Relaxed structures: Pm-3m CsPbBr3(100) on P63mc InN(11-20)

1 cell of CsPbBr3(100) on 1 of InN(11-20), with [001] along [0001]; the film is strained by +4.3% and −2.7% in the plane and +0.1% along its normal. The learned potential PET-MAD placed the film on the substrate, for up to three pairs of terminations. DFT then relaxed up to 6 Å on each side of the interface, with the rest of the substrate held and the rest of the film rigid, and the same atoms of each slab alone.

The strained slab of Pm-3m CsPbBr3(100) alone (12 Br, 4 Cs and 4 Pb atoms), relaxed in r2SCAN+rVV10:
20
Lattice="5.723 0 0 0 6.1322 0 0 0 33.6" pbc="T T F"
Pb 3.432 4.649 6.534
Br 3.426 1.347 6.875
Br 0.574 4.478 6.938
Br 3.445 4.365 9.339
Cs 0.55 1.466 9.357
Br 3.429 1.465 12.307
Br 0.568 4.531 12.307
Pb 3.429 4.531 12.307
Cs 0.568 1.465 15.249
Br 3.429 4.531 15.249
Br 3.429 1.465 18.192
Br 0.568 4.531 18.192
Pb 3.429 4.531 18.192
Cs 0.568 1.465 21.135
Br 3.429 4.531 21.135
Br 3.418 1.463 24.029
Br 0.558 4.508 23.999
Pb 3.42 4.537 24.208
Cs 0.563 1.463 26.437
Br 3.396 4.521 27.097

The interface (12 Br, 4 Cs, 26 In, 26 N and 4 Pb atoms), relaxed in r2SCAN+rVV10:
72
Lattice="5.723 0 0 0 6.1322 0 0 0 57.6" pbc="T T F"
N 0.712 1.997 6.783
N 3.573 4.13 6.786
In 2.737 2.245 7.032
In 5.599 3.882 7.036
In 0.01 0.993 8.536
In 2.872 5.137 8.538
N 3.57 1.031 8.581
N 0.709 5.1 8.581
N 0.695 2.032 10.337
N 3.556 4.099 10.338
In 2.865 2.053 10.375
In 0.003 4.077 10.375
In 0.011 1.022 12.116
N 3.566 1.022 12.116
N 0.705 5.11 12.116
In 2.872 5.11 12.116
N 0.705 2.044 13.886
In 2.872 2.044 13.886
In 0.011 4.088 13.886
N 3.566 4.088 13.886
In 0.011 1.022 15.657
N 3.566 1.022 15.657
N 0.705 5.11 15.657
In 2.872 5.11 15.657
N 0.705 2.044 17.427
In 2.872 2.044 17.427
In 0.011 4.088 17.427
N 3.566 4.088 17.427
In 0.011 1.022 19.197
N 3.566 1.022 19.197
N 0.705 5.11 19.197
In 2.872 5.11 19.197
N 0.705 2.044 20.967
In 2.872 2.044 20.967
In 0.011 4.088 20.967
N 3.566 4.088 20.967
In 0.011 1.022 22.738
N 3.566 1.022 22.738
N 0.705 5.11 22.738
In 2.872 5.11 22.738
N 0.697 2.033 24.509
In 2.865 2.046 24.501
In 0.001 4.076 24.475
N 3.556 4.093 24.512
In 0.017 1.007 26.319
N 3.577 1.011 26.269
N 0.701 5.111 26.26
In 2.862 5.115 26.317
In 5.552 3.884 27.773
In 2.798 2.139 27.916
N 0.729 2.036 28.06
N 3.522 4.121 28.092
Br 3.915 1.17 30.277
Cs 1.955 4.407 30.88
Pb 4.518 1.366 33.216
Br 4.636 4.431 33.35
Br 1.682 1.39 33.582
Br 4.528 1.364 36.16
Cs 1.667 4.43 36.16
Br 1.667 1.364 39.103
Pb 4.528 1.364 39.103
Br 4.528 4.43 39.103
Br 4.528 1.364 42.045
Cs 1.667 4.43 42.045
Br 1.667 1.364 44.988
Pb 4.528 1.364 44.988
Br 4.528 4.43 44.988
Br 4.522 1.227 47.976
Cs 1.67 4.409 47.951
Br 1.66 1.302 50.38
Br 4.526 4.327 50.449
Pb 4.521 1.501 50.797

The strained slab of Pm-3m CsPbBr3(100) alone (12 Br, 4 Cs and 4 Pb atoms), relaxed in r2SCAN+rVV10:
20
Lattice="5.723 0 0 0 6.1322 0 0 0 33.6" pbc="T T F"
Br 4.505 1.144 6.528
Cs 1.674 4.625 7.204
Pb 4.522 1.361 9.423
Br 1.661 1.477 9.566
Br 4.528 4.449 9.595
Br 4.528 1.371 12.463
Cs 1.667 4.438 12.463
Br 1.667 1.371 15.406
Pb 4.528 1.371 15.406
Br 4.528 4.438 15.406
Br 4.528 1.371 18.348
Cs 1.667 4.438 18.348
Br 1.667 1.371 21.291
Pb 4.528 1.371 21.291
Br 4.528 4.438 21.291
Br 4.522 1.235 24.279
Cs 1.67 4.417 24.254
Br 1.659 1.31 26.683
Br 4.525 4.334 26.752
Pb 4.521 1.508 27.1
